Relaxed structures: Pna21 MgGeN2(010) on F-43m BN(110)

2 cells of MgGeN2(010) on 6 of BN(110), with [001] along [1-10]; the film is strained by −1.1% and −1.4% in the plane and +1.1% along its normal. The learned potential PET-MAD placed the film on the substrate, for up to three pairs of terminations. DFT then relaxed up to 6 Å on each side of the interface, with the rest of the substrate held and the rest of the film rigid, and the same atoms of each slab alone.

The strained slab of Pna21 MgGeN2(010) alone (24 Ge, 24 Mg and 48 N atoms), relaxed in r2SCAN+rVV10:
96
Lattice="5.1061 0 0 0 10.8317 0 0 0 32" pbc="T T F"
N 5.04 0.804 6.68
N 5.04 6.22 6.68
Mg 4.358 2.694 6.829
Mg 4.358 8.11 6.829
N 2.349 2.688 6.983
N 2.349 8.104 6.983
Ge 1.604 1.043 7.096
Ge 1.604 6.459 7.096
N 2.343 5.378 8.382
N 2.343 10.794 8.382
Mg 4.393 0.04 8.461
Ge 1.8 3.607 8.493
Mg 4.393 5.456 8.461
Ge 1.8 9.023 8.493
N 5.059 3.518 8.613
N 5.059 8.934 8.613
N 2.507 2.892 10.051
N 2.506 8.308 10.051
Mg 1.852 0.943 10.183
Ge 4.358 2.801 10.167
Mg 1.852 6.359 10.183
Ge 4.358 8.217 10.167
N 4.872 1.013 10.287
N 4.872 6.428 10.287
N 4.878 3.724 11.705
N 4.878 9.14 11.705
Ge 4.363 0.095 11.829
Mg 1.857 3.639 11.848
Ge 4.363 5.511 11.829
Mg 1.857 9.055 11.848
N 2.512 0.172 11.957
N 2.512 5.588 11.957
N 5.067 0.802 13.382
N 5.067 6.218 13.382
Ge 1.812 0.88 13.509
Mg 4.409 2.75 13.49
Ge 1.812 6.296 13.509
Mg 4.409 8.166 13.49
N 2.331 2.659 13.63
N 2.331 8.075 13.63
N 2.331 5.367 15.041
N 2.331 10.783 15.041
Mg 4.409 0.043 15.181
Ge 1.811 3.588 15.162
Mg 4.409 5.458 15.181
Ge 1.811 9.004 15.162
N 5.066 3.51 15.287
N 5.066 8.926 15.287
N 2.511 2.88 16.715
N 2.511 8.296 16.715
Mg 1.857 0.931 16.822
Ge 4.363 2.802 16.841
Mg 1.857 6.347 16.822
Ge 4.363 8.218 16.841
N 4.882 1.023 16.961
N 4.882 6.439 16.961
N 4.882 3.731 18.374
N 4.882 9.147 18.374
Ge 4.363 0.095 18.495
Mg 1.857 3.639 18.514
Ge 4.363 5.511 18.495
Mg 1.857 9.055 18.514
N 2.512 0.172 18.622
N 2.512 5.588 18.622
N 5.067 0.802 20.047
N 5.067 6.218 20.047
Ge 1.812 0.88 20.174
Mg 4.409 2.75 20.155
Ge 1.812 6.296 20.174
Mg 4.409 8.166 20.155
N 2.331 2.659 20.296
N 2.331 8.075 20.296
N 2.32 5.37 21.709
N 2.32 10.786 21.709
Mg 4.407 0.026 21.811
Ge 1.81 3.584 21.827
Mg 4.407 5.442 21.811
Ge 1.81 9 21.827
N 5.066 3.494 21.953
N 5.066 8.909 21.953
N 2.513 2.872 23.382
N 2.513 8.288 23.382
Mg 1.841 0.935 23.524
Ge 4.356 2.778 23.503
Mg 1.841 6.351 23.524
Ge 4.356 8.194 23.503
N 4.897 1.007 23.616
N 4.897 6.423 23.616
Ge 4.155 5.336 24.886
Ge 4.155 10.752 24.886
N 4.9 3.696 25.021
N 4.9 9.112 25.021
Mg 1.804 3.699 25.16
Mg 1.804 9.115 25.16
N 2.49 0.17 25.308
N 2.49 5.585 25.308

The strained slab of Pna21 MgGeN2(010) alone (24 Ge, 24 Mg and 48 N atoms), relaxed in r2SCAN+rVV10:
96
Lattice="5.1061 0 0 0 10.8317 0 0 0 32" pbc="T T F"
N 2.326 0.746 6.677
N 2.326 6.161 6.678
Mg 4.339 0.738 6.83
Mg 4.339 6.154 6.83
N 5.076 2.644 6.978
N 5.076 8.059 6.978
Ge 1.724 2.321 7.116
Ge 1.724 7.737 7.116
N 2.525 3.324 8.402
Mg 1.841 5.223 8.447
N 2.525 8.74 8.402
Mg 1.841 10.639 8.446
Ge 4.376 3.39 8.503
Ge 4.376 8.806 8.503
N 4.867 5.173 8.613
N 4.867 10.589 8.613
N 4.877 2.462 10.049
N 4.877 7.878 10.049
Ge 4.353 0.677 10.155
Mg 1.853 2.539 10.209
Ge 4.354 6.093 10.155
Mg 1.853 7.955 10.209
N 2.502 0.588 10.283
N 2.502 6.004 10.283
N 5.059 5.381 11.708
N 5.059 10.797 11.708
Mg 4.403 3.431 11.823
Ge 1.803 5.302 11.841
Mg 4.403 8.847 11.823
Ge 1.803 10.718 11.841
N 2.322 3.523 11.961
N 2.322 8.939 11.961
N 2.322 0.815 13.375
N 2.322 6.231 13.375
Mg 4.403 0.724 13.514
Ge 1.804 2.595 13.495
Mg 4.403 6.14 13.514
Ge 1.804 8.011 13.495
N 5.059 2.672 13.623
N 5.059 8.088 13.623
N 2.507 3.303 15.048
N 2.507 8.719 15.048
Ge 4.358 3.381 15.175
Mg 1.849 5.25 15.156
Ge 4.358 8.797 15.175
Mg 1.849 10.666 15.156
N 4.878 5.16 15.296
N 4.878 10.575 15.296
N 4.877 2.452 16.707
N 4.877 7.868 16.707
Ge 4.358 0.672 16.828
Mg 1.849 2.543 16.847
Ge 4.358 6.088 16.828
Mg 1.849 7.959 16.847
N 2.506 0.594 16.954
N 2.506 6.01 16.954
N 5.058 5.38 18.381
N 5.058 10.796 18.381
Mg 4.403 3.431 18.488
Ge 1.803 5.302 18.507
Mg 4.403 8.847 18.488
Ge 1.803 10.718 18.507
N 2.322 3.523 18.627
N 2.322 8.939 18.627
N 2.322 0.815 20.04
N 2.322 6.231 20.04
Mg 4.403 0.724 20.18
Ge 1.804 2.595 20.161
Mg 4.403 6.14 20.18
Ge 1.804 8.011 20.161
N 5.059 2.672 20.288
N 5.059 8.088 20.288
N 2.506 3.297 21.714
N 2.506 8.713 21.714
Ge 4.353 3.381 21.837
Mg 1.855 5.247 21.782
Ge 4.353 8.797 21.837
Mg 1.855 10.662 21.782
N 4.878 5.165 21.956
N 4.878 10.581 21.956
N 4.863 2.463 23.379
N 4.863 7.879 23.379
Ge 4.379 0.682 23.491
Mg 1.839 2.511 23.544
Ge 4.379 6.098 23.491
Mg 1.839 7.927 23.544
N 2.53 0.617 23.595
N 2.53 6.032 23.595
Ge 1.722 5.03 24.868
Ge 1.722 10.446 24.868
N 5.077 5.359 25.024
N 5.077 10.775 25.024
Mg 4.332 3.453 25.153
Mg 4.332 8.869 25.153
N 2.323 3.461 25.311
N 2.323 8.877 25.311
